Relaxed structures from a DFT study of an O vacancy holding one H in amorphous Ga2O3

They can include metastable forms and reference structures, such as a clean host or a free molecule. Learned potentials proposed many of the starting structures, and made any amorphous part.

A periodic cell (Ga72HO107, charge +1), relaxed in r2SCAN:
180
Lattice="12.8758 0 0 0 12.8758 0 0 0 12.8758" pbc="T T T"
Ga 3.401 0.353 0.038
O 0.072 3.068 0.033
O 3.039 3.425 0.069
Ga 1.072 7.61 0.127
O 1.671 0.737 0.198
Ga 10.958 9.486 0.152
O 7.838 6.199 0.293
O 2.508 8.861 0.269
O 1.168 11.024 0.353
Ga 11.311 2.203 0.69
Ga 1.573 2.45 0.827
O 12.51 8.644 0.811
Ga 4.696 3.095 0.947
O 2.558 6.443 0.868
Ga 3.822 7.792 0.877
O 8.267 12.1 0.922
O 11.962 0.445 1.024
Ga 6.943 10.79 1.144
O 4.651 1.205 1.166
O 6.286 4.047 1.23
O 10.737 4.339 1.196
Ga 6.683 7.407 1.196
O 9.478 2.076 1.397
O 7.555 9.041 1.397
Ga 12.164 5.455 1.535
O 10.378 9.448 1.94
Ga 8.802 0.52 2.125
Ga 1.288 10.587 2.13
Ga 2.599 5.198 2.23
O 4.798 8.63 2.198
O 5.574 11.438 2.187
O 3.796 3.751 2.507
O 0.759 4.848 2.513
Ga 5.454 0.359 2.639
O 11.684 2.337 2.625
O 11.344 6.753 2.559
Ga 11.909 8.509 2.626
O 1.515 2.31 2.694
O 6.218 6.437 2.725
O 2.838 11.249 2.703
O 7.126 1.145 2.777
Ga 6.921 4.726 2.819
Ga 11.911 0.25 2.886
Ga 9.947 3.254 2.929
Ga 8.812 9.234 2.85
O 8.736 4.752 3.003
O 0.947 8.878 2.998
Ga 4.288 10.314 3.141
O 12.82 11.439 3.181
O 10.096 12.771 3.299
Ga 0.062 3.364 3.498
O 3.294 6.381 3.483
O 8.797 7.53 3.642
O 7.993 10.67 3.581
Ga 10.017 6.021 3.671
Ga 3.075 2.456 3.765
Ga 4.905 7.38 3.787
O 4.334 1.02 3.974
O 11.089 4.433 4.001
O 6.367 3.632 4.225
O 9.196 2.186 4.36
O 11.402 9.108 4.395
Ga 7.363 2.026 4.474
Ga 1.949 8.437 4.5
O 3.738 8.871 4.472
O 12.13 0.865 4.686
O 6.198 8.378 4.748
Ga 12.571 10.485 4.794
O 4.687 11.229 4.858
O 2.775 3.879 5.027
Ga 10.248 0.717 5.063
O 2.129 1.376 5.186
Ga 7.689 7.408 5.164
Ga 7.762 11.436 5.191
O 6.916 0.311 5.253
O 0.174 3.715 5.305
Ga 3.135 5.659 5.262
O 10.666 6.459 5.43
Ga 3.602 12.769 5.367
O 4.984 6.052 5.486
O 1.736 6.909 5.488
O 1.125 9.619 5.664
Ga 10.544 8.255 5.809
Ga 5.202 9.669 5.763
Ga 0.532 0.197 5.948
Ga 6.146 4.5 5.926
Ga 11.722 4.921 5.85
O 7.742 5.638 5.888
O 9.305 12.11 5.991
O 12.064 11.637 6.119
Ga 1.535 2.854 6.15
O 8.748 8.549 6.16
O 2.111 11.993 6.169
O 7.047 2.705 6.529
H 4.606 3.401 6.527
O 6.809 10.474 6.496
Ga 6.344 0.881 6.895
O 10.083 1.532 6.879
O 4.574 0.451 7.061
O 0.26 1.575 7.211
O 4.519 8.67 7.173
Ga 1.924 10.348 7.221
O 12.789 5.892 7.252
Ga 1.434 6.914 7.334
O 11.275 9.073 7.259
O 10.994 4.084 7.426
O 3.102 5.874 7.41
Ga 4.993 6.903 7.559
Ga 7.551 9.161 7.648
Ga 8.218 5.991 7.71
O 6.924 7.372 7.724
Ga 9.315 12.846 7.701
O 2.226 3.17 7.805
Ga 3.811 4.097 7.808
O 5.566 5.125 7.798
Ga 11.706 10.819 7.821
Ga 8.437 2.643 7.885
Ga 11.369 2.335 8.037
O 7.692 0.773 8.152
O 1.496 8.541 8.229
O 0.601 11.214 8.2
O 9.836 6.543 8.313
O 3.498 10.766 8.257
O 7.851 4.314 8.638
Ga 11.49 5.577 8.581
Ga 3.912 12.538 8.628
O 10.627 12.101 8.692
Ga 10.535 8.412 8.887
O 8.918 9.226 8.886
Ga 1.335 2.003 8.95
Ga 4.569 9.318 9.011
O 2.274 0.376 9.202
O 9.671 2.314 9.213
O 6.412 9.869 9.18
Ga 6.141 4.474 9.427
O 4.696 7.423 9.446
O 12.442 2.188 9.521
O 4.503 3.51 9.516
O 11.88 7.317 9.487
O 11.675 9.911 9.654
Ga 0.46 8.923 9.801
Ga 1.054 11.965 9.789
O 5.285 12.579 9.911
O 12.253 4.882 10.194
Ga 7.899 9.696 10.395
O 1.72 3.046 10.505
O 1.543 10.36 10.537
Ga 10.796 11.723 10.633
O 8.925 11.146 10.713
O 4.217 9.655 10.842
O 12.629 12.642 10.839
O 6.297 5.491 10.909
Ga 5.732 7.285 10.939
Ga 9.264 2.043 11
Ga 12.707 3.269 11.029
Ga 5.704 1.341 11.096
Ga 3.442 3.073 11.122
O 7.421 8.036 11.07
Ga 5.199 11.162 11.145
Ga 12.128 6.471 11.177
O 0.739 7.728 11.182
O 7.453 1.048 11.299
O 3.891 1.264 11.344
O 9.93 0.408 11.542
O 10.244 6.056 11.61
O 10.836 2.897 11.771
O 8.421 3.662 11.79
O 5.522 3.105 11.904
O 9.848 8.708 11.851
Ga 8.315 12.365 11.933
Ga 8.856 7.232 11.993
Ga 2.575 10.286 12.032
O 6.726 10.973 12.122
O 11.324 11.096 12.347
Ga 9.964 4.445 12.404
Ga 6.888 4.467 12.391
O 3.881 11.562 12.452
Ga 12.82 12.268 12.669
O 5.303 7.347 12.764
O 12.848 6.049 12.859

A periodic cell (Ga72HO107, charge +1), relaxed in HSE06:
180
Lattice="12.8758 0 0 0 12.8758 0 0 0 12.8758" pbc="T T T"
Ga 3.397 0.371 0.04
O 0.073 3.068 0.024
O 3.042 3.427 0.057
Ga 1.07 7.611 0.115
O 1.674 0.749 0.207
O 2.51 8.854 0.236
Ga 10.977 9.473 0.166
O 7.838 6.207 0.287
O 1.159 11.031 0.366
Ga 11.32 2.208 0.702
Ga 1.573 2.46 0.824
O 12.532 8.649 0.834
Ga 4.694 3.102 0.94
O 2.558 6.455 0.876
Ga 3.82 7.801 0.866
O 8.262 12.112 0.93
O 11.963 0.448 1.03
O 4.65 1.215 1.167
O 6.279 4.059 1.228
O 10.748 4.335 1.187
Ga 6.687 7.411 1.189
Ga 6.939 10.806 1.16
O 9.488 2.083 1.41
O 7.544 9.051 1.401
Ga 12.164 5.457 1.529
O 10.385 9.431 1.946
Ga 8.797 0.533 2.124
Ga 1.278 10.592 2.142
Ga 2.599 5.208 2.234
O 4.782 8.633 2.197
O 5.574 11.447 2.208
O 3.784 3.753 2.493
O 0.76 4.853 2.502
Ga 5.45 0.37 2.641
O 11.691 2.338 2.631
O 11.353 6.749 2.562
Ga 11.918 8.501 2.638
O 1.518 2.331 2.688
O 6.224 6.444 2.718
O 2.833 11.237 2.702
O 7.122 1.151 2.783
Ga 6.928 4.732 2.815
Ga 8.813 9.229 2.843
Ga 11.9 0.244 2.889
Ga 9.953 3.253 2.936
O 8.744 4.753 3
O 0.947 8.89 3.022
Ga 4.284 10.318 3.148
O 12.814 11.44 3.192
O 10.087 12.785 3.296
Ga 0.066 3.376 3.492
O 3.307 6.374 3.488
O 8.802 7.527 3.639
O 8.005 10.661 3.585
Ga 10.025 6.018 3.666
Ga 3.071 2.462 3.762
Ga 4.905 7.385 3.775
O 4.323 1.02 3.971
O 11.094 4.431 3.999
O 6.382 3.643 4.227
O 9.194 2.189 4.363
O 11.413 9.103 4.403
Ga 7.364 2.032 4.477
Ga 1.957 8.448 4.513
O 3.744 8.871 4.471
O 12.118 0.85 4.689
O 6.197 8.365 4.75
Ga 12.574 10.481 4.802
O 4.67 11.223 4.869
O 2.783 3.883 5.028
Ga 10.243 0.723 5.061
O 6.916 0.313 5.25
O 2.126 1.382 5.179
Ga 7.691 7.4 5.153
Ga 7.768 11.441 5.183
O 0.185 3.724 5.295
Ga 3.145 5.662 5.266
O 10.677 6.454 5.42
Ga 3.596 12.774 5.37
O 4.985 6.051 5.497
O 1.757 6.919 5.495
O 1.139 9.632 5.67
Ga 11.733 4.921 5.85
Ga 10.548 8.245 5.805
Ga 5.208 9.665 5.759
Ga 6.141 4.506 5.927
O 7.735 5.64 5.889
Ga 0.523 0.203 5.951
O 9.302 12.127 5.983
Ga 1.54 2.857 6.143
O 12.071 11.629 6.128
O 8.753 8.529 6.151
O 2.101 12.01 6.172
O 7.043 2.7 6.527
H 4.603 3.412 6.532
O 6.825 10.46 6.474
Ga 6.34 0.883 6.886
O 10.086 1.531 6.887
O 4.575 0.449 7.062
O 0.259 1.584 7.205
O 12.794 5.895 7.248
O 4.539 8.673 7.178
Ga 1.919 10.364 7.226
Ga 1.438 6.915 7.337
O 11.271 9.07 7.252
O 11.015 4.084 7.423
O 3.101 5.88 7.423
Ga 5.006 6.91 7.567
Ga 7.562 9.148 7.625
Ga 8.221 5.984 7.705
O 6.935 7.365 7.725
Ga 9.318 12.849 7.694
O 2.232 3.16 7.797
Ga 3.8 4.114 7.819
O 5.56 5.133 7.804
Ga 11.703 10.811 7.826
Ga 8.42 2.633 7.893
Ga 11.366 2.342 8.036
O 7.691 0.769 8.137
O 1.487 8.54 8.229
O 3.498 10.768 8.247
O 0.594 11.213 8.207
O 9.84 6.529 8.3
O 7.832 4.307 8.628
Ga 11.499 5.574 8.577
Ga 3.904 12.538 8.626
O 10.592 12.062 8.697
Ga 1.332 2.002 8.939
Ga 10.544 8.401 8.875
O 8.927 9.211 8.868
Ga 4.584 9.33 9.011
O 2.264 0.372 9.203
O 9.66 2.316 9.212
O 6.428 9.867 9.153
Ga 6.132 4.488 9.429
O 12.441 2.182 9.513
O 4.491 3.539 9.53
O 11.872 7.3 9.483
O 4.721 7.437 9.454
O 11.679 9.894 9.645
Ga 0.464 8.924 9.8
Ga 1.042 11.965 9.793
O 5.265 12.589 9.916
O 12.251 4.875 10.194
Ga 7.896 9.679 10.352
O 1.713 3.042 10.493
O 1.538 10.365 10.541
Ga 10.779 11.706 10.643
O 4.223 9.685 10.826
O 8.921 11.092 10.766
O 12.615 12.624 10.845
O 6.308 5.49 10.915
Ga 5.752 7.284 10.945
Ga 9.263 2.026 10.997
Ga 12.706 3.261 11.021
Ga 5.705 1.35 11.104
Ga 3.429 3.075 11.114
O 7.438 8.043 11.079
Ga 12.113 6.465 11.173
O 0.717 7.728 11.179
Ga 5.18 11.188 11.162
O 7.447 1.038 11.287
O 3.897 1.277 11.35
O 9.904 0.381 11.52
O 10.234 6.019 11.594
O 10.835 2.869 11.776
O 8.423 3.642 11.804
O 5.535 3.103 11.907
O 9.92 8.644 11.865
Ga 8.291 12.351 11.935
Ga 8.872 7.217 11.99
Ga 2.558 10.301 12.039
O 6.693 11.028 12.152
Ga 9.971 4.419 12.399
Ga 6.896 4.457 12.392
O 11.321 11.082 12.353
O 3.854 11.577 12.45
Ga 12.801 12.259 12.673
O 5.307 7.363 12.762
O 12.835 6.063 12.856
